Relaxed structures: P-3m1 CaZn2P2(10-11) on Pnma Sb2Se3(100)

3 cells of CaZn2P2(10-11) on 2 of Sb2Se3(100), with [2-1-1-3] along [010]; the film is strained by +4.7% and −3.1% in the plane and +0.0% along its normal. The learned potential PET-MAD placed the film on the substrate, for up to three pairs of terminations. DFT then relaxed up to 6 Å on each side of the interface, with the rest of the substrate held and the rest of the film rigid, and the same atoms of each slab alone.

The interface (24 Ca, 48 P, 32 Sb, 48 Se and 48 Zn atoms), relaxed in r2SCAN+rVV10:
200
Lattice="-7.983 0 0 -3.9915 -11.6356 0 0 0 61.44" pbc="T T F"
Se -10.981 -9.415 6.784
Se -6.989 -9.415 6.784
Se -8.986 -6.355 7.602
Se -4.995 -6.355 7.602
Sb -8.989 -11.11 7.657
Sb -4.997 -11.11 7.657
Sb -6.991 -7.593 8.846
Sb -3 -7.593 8.846
Se -6.986 -1.552 8.78
Se -2.994 -1.552 8.78
Sb -8.986 -3.757 9.763
Sb -4.995 -3.757 9.763
Se -8.983 -10.143 10.035
Se -4.991 -10.143 10.035
Se -6.989 -5.22 10.866
Se -2.998 -5.22 10.866
Sb -6.99 -0.424 11.109
Sb -2.999 -0.424 11.109
Se -4.989 -2.251 11.934
Se -0.998 -2.251 11.934
Se -6.985 -8.068 12.889
Se -2.994 -8.068 12.889
Sb -8.981 -6.258 13.668
Sb -4.989 -6.258 13.668
Se -8.981 -11.002 13.88
Se -4.989 -11.002 13.88
Se -6.985 -4.331 14.769
Se -2.994 -4.331 14.769
Sb -10.977 -9.64 15.05
Sb -6.985 -9.64 15.05
Sb -4.989 -1.996 15.769
Sb -0.998 -1.996 15.769
Se -8.981 -7.304 16.05
Se -4.989 -7.304 16.05
Se -6.985 -0.633 16.939
Se -2.994 -0.633 16.939
Sb -6.985 -5.378 17.151
Sb -2.994 -5.378 17.151
Se -8.981 -3.567 17.931
Se -4.989 -3.567 17.931
Se -10.977 -9.385 18.885
Se -6.985 -9.385 18.885
Sb -8.981 -11.196 19.664
Sb -4.989 -11.196 19.664
Se -8.981 -6.451 19.876
Se -4.989 -6.451 19.876
Se -6.985 -1.487 20.766
Se -2.994 -1.487 20.766
Sb -6.985 -7.814 21.046
Sb -2.994 -7.814 21.046
Sb -8.981 -3.822 21.766
Sb -4.989 -3.822 21.766
Se -8.981 -10.149 22.046
Se -4.989 -10.149 22.046
Se -6.985 -5.184 22.936
Se -2.994 -5.184 22.936
Sb -6.985 -0.44 23.148
Sb -2.994 -0.44 23.148
Se -4.989 -2.251 23.927
Se -0.998 -2.251 23.927
Se -6.944 -8.123 24.785
Se -2.971 -8.111 24.802
Sb -8.947 -6.167 25.628
Sb -4.965 -6.244 25.586
Se -8.97 -10.983 25.928
Se -4.956 -11.044 25.956
Se -2.96 -4.393 26.628
Se -6.961 -4.421 26.717
Sb -10.965 -9.438 27.037
Sb -6.984 -9.447 27.029
Sb -5.034 -1.547 27.742
Sb -1.018 -1.511 27.759
Se -4.961 -7.426 27.924
Se -8.936 -7.395 27.951
Sb -2.993 -5.353 29.06
Se -3.038 -0.44 29.138
Sb -6.979 -5.356 29.152
Se -7.021 -0.492 29.223
Se -4.939 -3.597 29.712
Se -8.955 -3.725 29.907
Zn -5.703 -7.8 32.145
Zn -3.062 -0.052 32.053
Zn -4.437 -3.885 32.181
P -5.26 -10.087 32.302
P -3.927 -6.198 32.349
P -2.652 -2.299 32.532
Ca -7.907 -0.955 32.534
Ca -10.586 -8.692 32.617
P -7.894 -7.265 32.744
Ca -9.245 -4.752 32.687
P -9.227 -11.152 32.76
P -6.614 -3.387 32.952
Zn -7.561 -9.52 33.591
Zn -6.256 -5.631 33.648
Zn -4.881 -1.737 33.671
Zn -4.891 -10.162 34.73
Zn -3.554 -6.278 34.778
Zn -2.208 -2.375 34.856
P -3.131 -8.549 35.472
P -1.808 -4.67 35.518
P -0.456 -0.769 35.491
Ca -9.748 -11.041 35.711
Ca -8.415 -7.164 35.714
Ca -7.08 -3.268 35.76
P -7.039 -9.66 35.937
P -5.704 -5.799 35.965
P -4.394 -1.889 36.011
Zn -5.299 -8.072 36.649
Zn -3.975 -4.176 36.654
Zn -2.633 -0.292 36.653
Zn -10.712 -8.66 37.88
Zn -9.381 -4.782 37.88
Zn -8.051 -0.903 37.88
P -10.282 -10.915 38.586
P -8.952 -7.037 38.586
P -7.621 -3.158 38.586
Ca -7.59 -9.538 38.81
Ca -6.259 -5.659 38.81
Ca -4.929 -1.78 38.81
P -4.894 -8.158 39.033
P -3.563 -4.28 39.033
P -2.233 -0.401 39.033
Zn -4.47 -10.416 39.738
Zn -3.14 -6.538 39.738
Zn -1.809 -2.659 39.738
Zn -9.864 -11.001 40.968
Zn -8.533 -7.122 40.968
Zn -7.202 -3.244 40.968
P -8.103 -9.377 41.673
P -6.773 -5.499 41.673
P -5.442 -1.62 41.673
Ca -5.411 -7.999 41.897
Ca -4.081 -4.121 41.897
Ca -2.75 -0.242 41.897
P -4.046 -10.499 42.12
P -2.715 -6.62 42.12
P -1.385 -2.742 42.12
Zn -10.274 -8.878 42.825
Zn -8.944 -5 42.825
Zn -7.613 -1.121 42.825
Zn -7.685 -9.462 44.055
Zn -6.354 -5.584 44.055
Zn -5.024 -1.705 44.055
P -5.925 -7.839 44.76
P -4.594 -3.96 44.76
P -3.264 -0.082 44.76
Ca -4.563 -10.34 44.984
Ca -3.232 -6.461 44.984
Ca -1.902 -2.583 44.984
P -9.85 -8.961 45.207
P -8.519 -5.082 45.207
P -7.189 -1.204 45.207
Zn -9.426 -11.219 45.912
Zn -8.096 -7.34 45.912
Zn -6.765 -3.462 45.912
Zn -5.506 -7.924 47.142
Zn -4.176 -4.046 47.142
Zn -2.845 -0.167 47.142
P -5.076 -10.179 47.847
P -3.746 -6.301 47.847
P -2.416 -2.422 47.847
Ca -10.367 -8.802 48.071
Ca -9.037 -4.923 48.071
Ca -7.706 -1.044 48.071
P -9.002 -11.301 48.294
P -7.671 -7.422 48.294
P -6.341 -3.544 48.294
Zn -7.247 -9.68 48.999
Zn -5.917 -5.802 48.999
Zn -4.587 -1.923 48.999
Zn -4.658 -10.265 50.229
Zn -3.327 -6.386 50.229
Zn -1.997 -2.507 50.229
P -10.895 -8.667 50.89
P -9.565 -4.788 50.89
P -8.234 -0.91 50.89
Ca -9.54 -11.178 51.149
Ca -8.21 -7.3 51.149
Ca -6.879 -3.421 51.149
P -6.829 -9.797 51.382
P -5.499 -5.918 51.382
P -4.168 -2.039 51.382
Zn -5.061 -8.185 52.094
Zn -3.73 -4.307 52.094
Zn -2.4 -0.428 52.094
Zn -10.379 -8.835 53.216
Zn -9.049 -4.957 53.216
Zn -7.718 -1.078 53.216
P -10.035 -11.061 54.059
P -8.705 -7.182 54.059
P -7.374 -3.304 54.059
Ca -7.374 -9.654 54.225
Ca -6.043 -5.775 54.225
Ca -4.713 -1.897 54.225
P -4.681 -8.253 54.506
P -3.351 -4.374 54.506
P -2.02 -0.496 54.506
Zn -4.239 -10.535 54.663
Zn -2.908 -6.656 54.663
Zn -1.578 -2.778 54.663

The strained slab of P-3m1 CaZn2P2(10-11) alone (24 Ca, 48 P and 48 Zn atoms), relaxed in r2SCAN+rVV10:
120
Lattice="-7.983 0 0 -3.9915 -11.6356 0 0 0 35.84" pbc="T T F"
Zn -5.719 -7.825 6.705
Zn -4.388 -3.946 6.705
Zn -3.058 -0.067 6.705
P -5.266 -10.108 6.85
P -3.936 -6.23 6.85
P -2.605 -2.351 6.85
Ca -10.589 -8.706 7.135
Ca -9.258 -4.828 7.135
Ca -7.927 -0.949 7.135
P -9.239 -11.173 7.286
P -7.908 -7.294 7.287
P -6.578 -3.416 7.287
Zn -7.584 -9.523 8.137
Zn -6.253 -5.645 8.137
Zn -4.923 -1.766 8.137
Zn -4.889 -10.171 9.255
Zn -3.559 -6.292 9.256
Zn -2.228 -2.414 9.256
P -3.129 -8.562 9.975
P -1.799 -4.683 9.975
P -0.468 -0.805 9.975
Ca -9.742 -11.057 10.212
Ca -8.412 -7.178 10.212
Ca -7.081 -3.3 10.212
P -7.039 -9.684 10.457
P -5.709 -5.805 10.457
P -4.378 -1.927 10.457
Zn -5.299 -8.081 11.138
Zn -3.969 -4.202 11.138
Zn -2.638 -0.324 11.138
Zn -10.706 -8.688 12.361
Zn -9.376 -4.809 12.361
Zn -8.045 -0.931 12.361
P -10.277 -10.943 13.066
P -8.946 -7.064 13.066
P -7.616 -3.186 13.066
Ca -7.584 -9.565 13.29
Ca -6.254 -5.687 13.29
Ca -4.923 -1.808 13.29
P -4.888 -8.186 13.513
P -3.558 -4.308 13.513
P -2.228 -0.429 13.513
Zn -4.465 -10.444 14.218
Zn -3.134 -6.566 14.218
Zn -1.804 -2.687 14.218
Zn -9.858 -11.028 15.448
Zn -8.528 -7.15 15.448
Zn -7.197 -3.271 15.448
P -8.098 -9.405 16.154
P -6.767 -5.526 16.154
P -5.437 -1.648 16.154
Ca -5.406 -8.027 16.377
Ca -4.075 -4.149 16.377
Ca -2.745 -0.27 16.377
P -4.04 -10.526 16.6
P -2.71 -6.648 16.6
P -1.379 -2.769 16.6
Zn -10.269 -8.906 17.305
Zn -8.938 -5.027 17.305
Zn -7.608 -1.149 17.305
Zn -7.679 -9.49 18.535
Zn -6.349 -5.612 18.535
Zn -5.018 -1.733 18.535
P -5.919 -7.867 19.241
P -4.589 -3.988 19.241
P -3.258 -0.11 19.241
Ca -4.558 -10.367 19.464
Ca -3.227 -6.489 19.464
Ca -1.897 -2.61 19.464
P -9.845 -8.988 19.687
P -8.514 -5.11 19.687
P -7.184 -1.231 19.687
Zn -9.421 -11.246 20.392
Zn -8.09 -7.368 20.392
Zn -6.76 -3.489 20.392
Zn -5.501 -7.952 21.622
Zn -4.17 -4.073 21.622
Zn -2.84 -0.195 21.622
P -5.071 -10.207 22.328
P -3.741 -6.328 22.328
P -2.41 -2.45 22.328
Ca -10.362 -8.829 22.551
Ca -9.031 -4.951 22.551
Ca -7.701 -1.072 22.551
P -8.996 -11.329 22.774
P -7.666 -7.45 22.774
P -6.335 -3.571 22.774
Zn -7.242 -9.708 23.479
Zn -5.912 -5.83 23.479
Zn -4.581 -1.951 23.479
Zn -4.653 -10.292 24.709
Zn -3.322 -6.414 24.709
Zn -1.992 -2.535 24.709
P -10.89 -8.694 25.371
P -9.559 -4.816 25.371
P -8.229 -0.937 25.371
Ca -9.535 -11.206 25.629
Ca -8.204 -7.327 25.629
Ca -6.874 -3.449 25.629
P -6.824 -9.824 25.862
P -5.493 -5.946 25.862
P -4.163 -2.067 25.862
Zn -5.055 -8.213 26.574
Zn -3.725 -4.334 26.574
Zn -2.394 -0.456 26.574
Zn -10.374 -8.863 27.696
Zn -9.043 -4.985 27.696
Zn -7.713 -1.106 27.696
P -10.03 -11.088 28.54
P -8.699 -7.21 28.54
P -7.369 -3.331 28.54
Ca -7.368 -9.681 28.705
Ca -6.038 -5.803 28.705
Ca -4.707 -1.924 28.705
P -4.676 -8.281 28.986
P -3.345 -4.402 28.986
P -2.015 -0.523 28.986
Zn -4.233 -10.562 29.144
Zn -2.903 -6.684 29.144
Zn -1.572 -2.805 29.144
